Relaxed surfaces of Mn2Fe4Ga2H (P4/mmm)

Miller indices refer to the conventional cell with roughly a = 3.8 Å, c = 7.1 Å. A slab's termination, or an adsorbate's site, needn't be the most stable one. Unless it was free, the lattice is the bulk crystal's, which may come from another functional.

A (001) slab with OH added as an adsorbate (8 Fe, 4 Ga, 3 H, 4 Mn and 1 O atoms, net moment 31.8 μB), relaxed in RPBE with the first 8 atoms held:
20
Lattice="3.8456 3.8456 0 -3.8456 3.8456 0 0 0 19.5794" pbc="T T F"
Ga -1.923 1.923 5.889
Ga 1.923 1.923 5.889
Fe 0 0 6.085
Fe 0 3.846 6.085
Fe 0 1.923 7.639
Fe -1.923 3.846 7.639
Fe 1.923 3.846 7.639
Fe 0 5.768 7.639
Fe 0 0 9.3
Ga 1.923 1.923 9.302
Fe 0 3.846 9.3
Ga -1.923 1.923 9.375
Mn 0.001 1.923 11.132
Mn -1.923 3.847 11.133
Mn 1.923 3.845 11.131
Mn -0.002 5.769 11.132
H -0.001 0 11.286
H 0.001 3.846 11.286
O 1.923 1.923 12.39
H 1.923 1.926 13.363

A (001) slab (8 Fe, 4 Ga, 2 H and 4 Mn atoms, net moment 31.7 μB), relaxed in RPBE with the first 8 atoms held:
18
Lattice="3.8456 3.8456 0 -3.8456 3.8456 0 0 0 19.5794" pbc="T T F"
Ga -1.923 1.923 5.889
Ga 1.923 1.923 5.889
Fe 0 0 6.085
Fe 0 3.846 6.085
Fe 0 1.923 7.639
Fe -1.923 3.846 7.639
Fe 1.923 3.846 7.639
Fe 0 5.768 7.639
Fe -0.001 3.844 9.219
Ga -1.923 1.923 9.344
Ga 1.923 1.923 9.344
Fe 3.845 3.845 9.303
Mn 0.002 1.975 11.101
Mn -1.871 3.848 11.101
Mn 1.869 3.848 11.1
Mn 0.002 5.715 11.1
H 3.839 3.84 11.184
H 0.009 3.854 11.797
